Relaxed structures from a DFT study of hexafluoroacetylacetone (enol) adsorbed on bare θ-TaN(0001), ending in Ta

They can include metastable forms and reference structures, such as a clean host or a free molecule. Learned potentials proposed many of the starting structures, and made any amorphous part.

A slab (C5F6H2N36O2Ta48), relaxed in r2SCAN+rVV10 with the first 36 atoms held:
99
Lattice="10.1499 0 0 -5.0749 8.79 0 0 0 30" pbc="T T F"
Ta 0 0 5
Ta 5.075 0 5
Ta 2.537 1.465 5
Ta 7.612 1.465 5
Ta 0 2.93 5
Ta 5.075 2.93 5
Ta -2.537 4.395 5
Ta 2.537 4.395 5
Ta 0 5.86 5
Ta 5.075 5.86 5
Ta -2.537 7.325 5
Ta 2.537 7.325 5
N 3.383 0 6.44
N 8.458 0 6.44
N 0.846 1.465 6.44
N 5.921 1.465 6.44
N -1.692 2.93 6.44
N 3.383 2.93 6.44
N 0.846 4.395 6.44
N 5.921 4.395 6.44
N -1.692 5.86 6.44
N 3.383 5.86 6.44
N -4.229 7.325 6.44
N 0.846 7.325 6.44
Ta 0 0 7.88
Ta 5.075 0 7.88
Ta 2.537 1.465 7.88
Ta 7.612 1.465 7.88
Ta 0 2.93 7.88
Ta 5.075 2.93 7.88
Ta -2.537 4.395 7.88
Ta 2.537 4.395 7.88
Ta 0 5.86 7.88
Ta 5.075 5.86 7.88
Ta -2.537 7.325 7.88
Ta 2.537 7.325 7.88
N 8.457 0.003 9.321
N 0.843 1.468 9.321
N 5.921 1.461 9.319
N -1.69 2.927 9.326
N 3.381 2.928 9.318
N 0.842 4.394 9.324
N 5.923 4.392 9.316
N -1.691 5.86 9.327
N 3.384 5.86 9.316
N -4.225 7.326 9.321
N 0.844 7.323 9.32
N -1.694 8.785 9.324
Ta 0 0.005 10.766
Ta 2.534 1.463 10.765
Ta 7.613 1.465 10.776
Ta -0.003 2.932 10.784
Ta 5.074 2.924 10.755
Ta -2.534 4.39 10.768
Ta 2.535 4.397 10.761
Ta -0.001 5.859 10.777
Ta 5.08 5.863 10.756
Ta -2.537 7.321 10.787
Ta 2.537 7.326 10.76
Ta -0.003 8.786 10.767
N 5.899 4.382 12.149
N 3.375 -0.001 12.191
N 8.452 0.002 12.181
N 5.913 1.448 12.186
N 0.843 1.471 12.187
N 3.379 2.933 12.159
N 8.462 2.915 12.204
N 0.85 4.396 12.193
N -1.681 5.867 12.207
N 3.4 5.864 12.166
N 0.857 7.332 12.165
N 5.913 7.331 12.181
Ta 5.064 0.026 13.65
Ta 2.51 1.454 13.633
Ta 5.035 2.928 13.62
Ta 2.586 4.38 13.619
Ta 7.524 4.374 13.624
Ta 5.075 5.864 13.616
Ta 2.581 7.341 13.627
Ta -5.06 8.78 13.628
Ta 7.566 1.419 13.695
Ta 0.015 2.954 13.733
Ta 0.106 5.917 13.727
Ta -2.498 7.285 13.718
C -1.939 3.904 15.691
O 0.114 5.816 15.721
C -1.177 6.386 15.672
O -0.557 3.45 15.801
C -2.257 5.362 15.758
F 7.566 1.682 16.084
H -0.051 4.28 16.063
F -0.287 8.479 16.319
H -3.12 5.602 16.373
C 7.448 2.993 16.597
F 6.145 3.252 16.673
C -1.197 7.512 16.674
F -2.401 8.098 16.771
F 7.923 2.911 17.837
F -0.849 7.113 17.902

A slab (C5F6H2N36O2Ta48), relaxed in r2SCAN+rVV10 with the first 36 atoms held:
99
Lattice="10.1499 0 0 -5.0749 8.79 0 0 0 30" pbc="T T F"
Ta 0 0 5
Ta 5.075 0 5
Ta 2.537 1.465 5
Ta 7.612 1.465 5
Ta 0 2.93 5
Ta 5.075 2.93 5
Ta -2.537 4.395 5
Ta 2.537 4.395 5
Ta 0 5.86 5
Ta 5.075 5.86 5
Ta -2.537 7.325 5
Ta 2.537 7.325 5
N 3.383 0 6.44
N 8.458 0 6.44
N 0.846 1.465 6.44
N 5.921 1.465 6.44
N -1.692 2.93 6.44
N 3.383 2.93 6.44
N 0.846 4.395 6.44
N 5.921 4.395 6.44
N -1.692 5.86 6.44
N 3.383 5.86 6.44
N -4.229 7.325 6.44
N 0.846 7.325 6.44
Ta 0 0 7.88
Ta 5.075 0 7.88
Ta 2.537 1.465 7.88
Ta 7.612 1.465 7.88
Ta 0 2.93 7.88
Ta 5.075 2.93 7.88
Ta -2.537 4.395 7.88
Ta 2.537 4.395 7.88
Ta 0 5.86 7.88
Ta 5.075 5.86 7.88
Ta -2.537 7.325 7.88
Ta 2.537 7.325 7.88
N 8.457 0 9.325
N 0.844 1.465 9.322
N 5.921 1.462 9.324
N 3.383 2.929 9.324
N 8.456 2.93 9.326
N 0.846 4.394 9.323
N 5.922 4.395 9.322
N -1.693 5.859 9.326
N 3.384 5.859 9.324
N -4.228 7.326 9.326
N 0.846 7.323 9.322
N -1.693 8.788 9.325
Ta 10.146 0.004 10.77
Ta 2.535 1.467 10.766
Ta 7.611 1.462 10.771
Ta -0.002 2.932 10.762
Ta 5.08 2.926 10.764
Ta 2.538 4.393 10.768
Ta 7.611 4.395 10.771
Ta 0 5.857 10.762
Ta 5.08 5.861 10.767
Ta -2.539 7.328 10.773
Ta 2.537 7.32 10.765
Ta -0.002 8.784 10.767
N 3.376 0.005 12.189
N 0.846 1.468 12.185
N 5.916 1.452 12.189
N 3.389 2.93 12.181
N 8.445 2.927 12.202
N 0.859 4.395 12.196
N 5.915 4.39 12.185
N 3.387 5.848 12.182
N -1.699 5.864 12.202
N -4.233 7.335 12.196
N 0.854 7.326 12.184
N 3.37 8.784 12.187
Ta 5.083 0.035 13.649
Ta 2.557 1.443 13.644
Ta 5.037 2.929 13.634
Ta 5.03 5.832 13.633
Ta 2.549 7.351 13.642
Ta 5.076 8.772 13.646
Ta 7.614 1.448 13.664
Ta 0.035 2.894 13.663
Ta 2.575 4.397 13.654
Ta 7.559 4.393 13.665
Ta 0.024 5.899 13.662
Ta -2.516 7.337 13.662
H 5.888 7.304 14.751
O 8.371 2.981 15.014
O -1.775 5.799 15.017
C 0.136 4.398 15.604
C -0.502 3.064 15.718
C -0.495 5.737 15.717
H 1.082 4.396 16.157
F 9.29 1 16.794
F -0.888 7.781 16.816
C -0.491 2.284 16.986
C -0.504 6.502 16.994
F 0.745 2.29 17.507
F 0.726 6.503 17.527
F -1.329 2.788 17.912
F -1.345 5.973 17.905

A slab (C5F6H2N36O2Ta48), relaxed in rev-vdW-DF2 with the first 36 atoms held:
99
Lattice="10.1844 0 0 -5.0922 8.8199 0 0 0 30.102" pbc="T T F"
Ta 0 0 5.017
Ta 5.092 0 5.017
Ta 2.546 1.47 5.017
Ta 7.638 1.47 5.017
Ta 0 2.94 5.017
Ta 5.092 2.94 5.017
Ta -2.546 4.41 5.017
Ta 2.546 4.41 5.017
Ta 0 5.88 5.017
Ta 5.092 5.88 5.017
Ta -2.546 7.35 5.017
Ta 2.546 7.35 5.017
N 3.394 0 6.462
N 8.487 0 6.462
N 0.849 1.47 6.462
N 5.941 1.47 6.462
N -1.698 2.94 6.462
N 3.395 2.94 6.462
N 0.849 4.41 6.462
N 5.941 4.41 6.462
N -1.698 5.88 6.462
N 3.394 5.88 6.462
N -4.243 7.35 6.462
N 0.849 7.35 6.462
Ta 0 0 7.907
Ta 5.092 0 7.907
Ta 2.546 1.47 7.907
Ta 7.638 1.47 7.907
Ta 0 2.94 7.907
Ta 5.092 2.94 7.907
Ta -2.546 4.41 7.907
Ta 2.546 4.41 7.907
Ta 0 5.88 7.907
Ta 5.092 5.88 7.907
Ta -2.546 7.35 7.907
Ta 2.546 7.35 7.907
N 8.485 0.003 9.358
N 0.846 1.472 9.354
N 5.943 1.467 9.357
N -1.698 2.939 9.36
N 3.395 2.939 9.353
N 0.846 4.409 9.355
N 5.943 4.41 9.353
N -1.697 5.878 9.357
N 3.395 5.881 9.353
N 0.847 7.348 9.356
N -4.243 7.352 9.355
N -1.698 8.817 9.354
Ta 10.179 0.004 10.805
Ta 2.545 1.47 10.797
Ta 7.638 1.47 10.815
Ta -0.003 2.942 10.812
Ta 5.096 2.936 10.796
Ta -2.545 4.406 10.808
Ta 2.547 4.412 10.798
Ta -0.001 5.878 10.804
Ta 5.098 5.884 10.799
Ta -2.547 7.349 10.805
Ta 2.542 7.35 10.804
Ta -0.003 8.813 10.806
N 8.474 0.003 12.234
N 0.857 1.459 12.216
N 5.936 1.459 12.233
N 3.401 2.941 12.204
N 8.473 2.936 12.248
N 0.86 4.428 12.226
N 5.933 4.408 12.222
N 3.404 5.882 12.215
N 0.848 7.344 12.234
N -4.249 7.362 12.226
N -1.709 8.814 12.224
N -1.7 5.877 12.251
Ta 5.102 0.029 13.689
Ta 2.556 1.445 13.676
Ta 7.621 1.474 13.732
Ta 0.098 2.915 13.713
Ta 5.047 2.935 13.665
Ta 2.592 4.415 13.667
Ta 7.565 4.4 13.694
Ta 0.03 5.881 13.744
Ta 5.048 5.88 13.675
Ta -2.556 7.365 13.695
Ta 2.547 7.378 13.685
Ta -5.084 8.806 13.691
O -1.91 5.842 15.07
O 7.933 3.065 15.516
C -0.081 4.345 15.721
C -0.778 3.026 15.751
C -0.647 5.71 15.799
H 7.392 3.268 16.32
H 0.841 4.31 16.317
F 9.292 0.863 16.776
C -0.541 2.162 16.966
F -1.04 7.744 16.954
C -0.681 6.446 17.1
F 0.744 2.193 17.359
F 0.532 6.405 17.696
F -1.311 2.604 18.019
F -1.58 5.893 17.973

A slab (C5F6H2N36O2Ta48), relaxed in vdW-DF2 with the first 36 atoms held:
99
Lattice="10.427 0 0 -5.2135 9.03 0 0 0 30.819" pbc="T T F"
Ta 0 0 5.137
Ta 5.214 0 5.137
Ta 2.606 1.505 5.137
Ta 7.82 1.505 5.137
Ta 0 3.01 5.137
Ta 5.214 3.01 5.137
Ta -2.606 4.515 5.137
Ta 2.606 4.515 5.137
Ta 0 6.02 5.137
Ta 5.213 6.02 5.137
Ta -2.606 7.525 5.137
Ta 2.606 7.525 5.137
N 3.475 0 6.616
N 8.689 0 6.616
N 0.869 1.505 6.616
N 6.083 1.505 6.616
N -1.738 3.01 6.616
N 3.475 3.01 6.616
N 0.869 4.515 6.616
N 6.083 4.515 6.616
N -1.738 6.02 6.616
N 3.475 6.02 6.616
N -4.345 7.525 6.616
N 0.869 7.525 6.616
Ta 0 0 8.095
Ta 5.214 0 8.095
Ta 2.606 1.505 8.095
Ta 7.82 1.505 8.095
Ta 0 3.01 8.095
Ta 5.214 3.01 8.095
Ta -2.606 4.515 8.095
Ta 2.606 4.515 8.095
Ta 0 6.02 8.095
Ta 5.213 6.02 8.095
Ta -2.606 7.525 8.095
Ta 2.606 7.525 8.095
N 8.688 0.003 9.579
N 0.865 1.508 9.577
N 6.084 1.502 9.577
N -1.737 3.01 9.583
N 3.475 3.008 9.573
N 0.864 4.514 9.58
N 6.085 4.514 9.574
N -1.737 6.018 9.582
N 3.476 6.021 9.573
N -4.343 7.527 9.576
N 0.867 7.522 9.577
N -1.739 9.026 9.576
Ta 5.218 3.005 11.05
Ta -0.005 0.008 11.063
Ta 2.603 1.505 11.055
Ta 7.82 1.508 11.072
Ta -0.006 3.015 11.079
Ta -2.604 4.513 11.07
Ta 2.608 4.516 11.052
Ta -0.002 6.016 11.074
Ta 5.221 6.025 11.053
Ta -2.607 7.522 11.068
Ta 2.604 7.526 11.056
Ta -0.005 9.021 11.062
N 8.674 0.007 12.511
N 0.874 1.504 12.504
N 6.074 1.488 12.509
N 3.487 3.009 12.48
N 8.665 3.011 12.547
N 0.879 4.524 12.511
N 6.076 4.512 12.496
N 3.492 6.021 12.488
N -4.349 7.542 12.507
N 0.873 7.519 12.508
N -1.754 9.022 12.508
N -1.751 6.019 12.554
Ta 5.225 0.029 14.015
Ta 2.61 1.476 14.006
Ta 5.159 2.996 13.989
Ta 2.669 4.521 13.984
Ta 7.71 4.513 14.026
Ta 5.161 6.021 14
Ta -2.628 7.531 14.041
Ta 2.616 7.553 14.005
Ta -5.199 9.013 14.019
Ta 7.787 1.485 14.054
Ta 0.131 2.991 14.081
Ta 0.121 6.043 14.103
O -2.145 5.96 15.495
O 8.138 3.12 15.861
C -0.782 3.166 16.15
C -0.807 5.878 16.136
C -0.19 4.532 16.158
H 7.577 3.313 16.649
H 0.709 4.554 16.767
F 9.528 1.004 17.222
F -1.203 7.976 17.242
C -0.554 2.327 17.389
C -0.799 6.67 17.416
F 0.747 2.37 17.795
F 0.455 6.696 17.974
F -1.654 6.131 18.369
F -1.337 2.784 18.452

A slab (C5F6H2N36O2Ta48), relaxed in rev-vdW-DF2 with the first 36 atoms held:
99
Lattice="10.1844 0 0 -5.0922 8.8199 0 0 0 30.102" pbc="T T F"
Ta 0 0 5.017
Ta 5.092 0 5.017
Ta 2.546 1.47 5.017
Ta 7.638 1.47 5.017
Ta 0 2.94 5.017
Ta 5.092 2.94 5.017
Ta -2.546 4.41 5.017
Ta 2.546 4.41 5.017
Ta 0 5.88 5.017
Ta 5.092 5.88 5.017
Ta -2.546 7.35 5.017
Ta 2.546 7.35 5.017
N 3.394 0 6.462
N 8.487 0 6.462
N 0.849 1.47 6.462
N 5.941 1.47 6.462
N -1.698 2.94 6.462
N 3.395 2.94 6.462
N 0.849 4.41 6.462
N 5.941 4.41 6.462
N -1.698 5.88 6.462
N 3.394 5.88 6.462
N -4.243 7.35 6.462
N 0.849 7.35 6.462
Ta 0 0 7.907
Ta 5.092 0 7.907
Ta 2.546 1.47 7.907
Ta 7.638 1.47 7.907
Ta 0 2.94 7.907
Ta 5.092 2.94 7.907
Ta -2.546 4.41 7.907
Ta 2.546 4.41 7.907
Ta 0 5.88 7.907
Ta 5.092 5.88 7.907
Ta -2.546 7.35 7.907
Ta 2.546 7.35 7.907
N 8.486 0.001 9.357
N 0.847 1.471 9.354
N 5.941 1.468 9.357
N -1.699 2.941 9.357
N 3.395 2.939 9.357
N 0.848 4.409 9.355
N 5.941 4.41 9.354
N -1.698 5.88 9.358
N 3.396 5.879 9.356
N 0.849 7.348 9.355
N -4.243 7.352 9.358
N -1.699 8.818 9.357
Ta 10.18 0.005 10.807
Ta 2.543 1.472 10.802
Ta 7.636 1.469 10.806
Ta -0.002 2.943 10.799
Ta 5.097 2.936 10.801
Ta 2.547 4.408 10.804
Ta 7.637 4.411 10.805
Ta 0 5.877 10.799
Ta 5.098 5.882 10.803
Ta 2.546 7.346 10.802
Ta -2.547 7.353 10.808
Ta -0.002 8.814 10.804
N 3.388 0.003 12.229
N 0.848 1.477 12.228
N 5.937 1.457 12.23
N 3.401 2.94 12.22
N 8.477 2.939 12.243
N 0.86 4.412 12.236
N 5.935 4.406 12.225
N -1.701 5.883 12.243
N 3.399 5.87 12.221
N 0.856 7.348 12.227
N -4.247 7.362 12.237
N 3.382 8.818 12.226
Ta 5.103 0.03 13.693
Ta 2.563 1.451 13.684
Ta 7.64 1.451 13.703
Ta 0.039 2.912 13.714
Ta 5.053 2.94 13.68
Ta 2.584 4.412 13.692
Ta 7.587 4.409 13.7
Ta 0.027 5.914 13.715
Ta 5.046 5.852 13.676
Ta -2.526 7.364 13.702
Ta 2.553 7.373 13.683
Ta 5.096 8.808 13.688
H 5.897 7.334 14.801
O 8.363 2.983 15.067
O -1.815 5.825 15.069
C 0.087 4.411 15.687
C -0.543 3.073 15.78
C -0.537 5.753 15.783
H 1.038 4.409 16.245
F 9.316 0.972 16.835
F -0.912 7.83 16.865
C -0.527 2.275 17.043
C -0.543 6.535 17.056
F 0.712 2.3 17.586
F 0.695 6.526 17.603
F -1.395 2.752 17.974
F -1.404 6.022 17.977

A slab (C5F6H2N36O2Ta48), relaxed in vdW-DF2 with the first 36 atoms held:
99
Lattice="10.427 0 0 -5.2135 9.03 0 0 0 30.819" pbc="T T F"
Ta 0 0 5.137
Ta 5.214 0 5.137
Ta 2.606 1.505 5.137
Ta 7.82 1.505 5.137
Ta 0 3.01 5.137
Ta 5.214 3.01 5.137
Ta -2.606 4.515 5.137
Ta 2.606 4.515 5.137
Ta 0 6.02 5.137
Ta 5.213 6.02 5.137
Ta -2.606 7.525 5.137
Ta 2.606 7.525 5.137
N 3.475 0 6.616
N 8.689 0 6.616
N 0.869 1.505 6.616
N 6.083 1.505 6.616
N -1.738 3.01 6.616
N 3.475 3.01 6.616
N 0.869 4.515 6.616
N 6.083 4.515 6.616
N -1.738 6.02 6.616
N 3.475 6.02 6.616
N -4.345 7.525 6.616
N 0.869 7.525 6.616
Ta 0 0 8.095
Ta 5.214 0 8.095
Ta 2.606 1.505 8.095
Ta 7.82 1.505 8.095
Ta 0 3.01 8.095
Ta 5.214 3.01 8.095
Ta -2.606 4.515 8.095
Ta 2.606 4.515 8.095
Ta 0 6.02 8.095
Ta 5.213 6.02 8.095
Ta -2.606 7.525 8.095
Ta 2.606 7.525 8.095
N 8.688 0.001 9.579
N 0.866 1.506 9.576
N 6.083 1.502 9.578
N -1.739 3.011 9.582
N 3.476 3.008 9.577
N 0.867 4.514 9.579
N 6.083 4.515 9.575
N -1.738 6.019 9.581
N 3.476 6.02 9.577
N -4.344 7.527 9.579
N 0.868 7.522 9.577
N -1.739 9.027 9.579
Ta 10.422 0.007 11.064
Ta 2.602 1.507 11.057
Ta 7.819 1.505 11.067
Ta -0.004 3.016 11.067
Ta 5.219 3.005 11.056
Ta -2.606 4.515 11.065
Ta 2.607 4.513 11.059
Ta -0.001 6.015 11.065
Ta 5.221 6.024 11.057
Ta -2.607 7.527 11.067
Ta 2.606 7.521 11.058
Ta -0.003 9.021 11.062
N 8.673 0.002 12.51
N 0.866 1.517 12.511
N 6.078 1.486 12.512
N 3.486 3.008 12.494
N 8.673 3.01 12.541
N 0.875 4.517 12.524
N 6.075 4.513 12.501
N -1.743 6.023 12.543
N 3.486 6.01 12.497
N -4.348 7.543 12.518
N 0.876 7.515 12.512
N -1.748 9.028 12.51
Ta 5.225 0.031 14.018
Ta 2.628 1.484 14.008
Ta 7.813 1.487 14.04
Ta 5.162 3.009 14.005
Ta 2.662 4.518 14.007
Ta 7.737 4.513 14.029
Ta 5.157 5.992 14
Ta -2.588 7.541 14.033
Ta 2.606 7.55 14.008
Ta 5.217 9.022 14.012
Ta 0.089 2.966 14.085
Ta 0.057 6.061 14.082
H 6.023 7.512 15.113
O 8.439 3.064 15.449
O -1.943 5.953 15.434
C -0.059 4.499 16.138
C -0.677 3.154 16.155
C -0.646 5.858 16.163
H 0.863 4.488 16.716
F 9.378 1.032 17.216
F -1.054 7.957 17.251
C -0.684 2.35 17.423
C -0.677 6.642 17.443
F 0.566 2.346 17.992
F 0.565 6.647 18.028
F -1.562 2.844 18.365
F -1.563 6.122 18.365
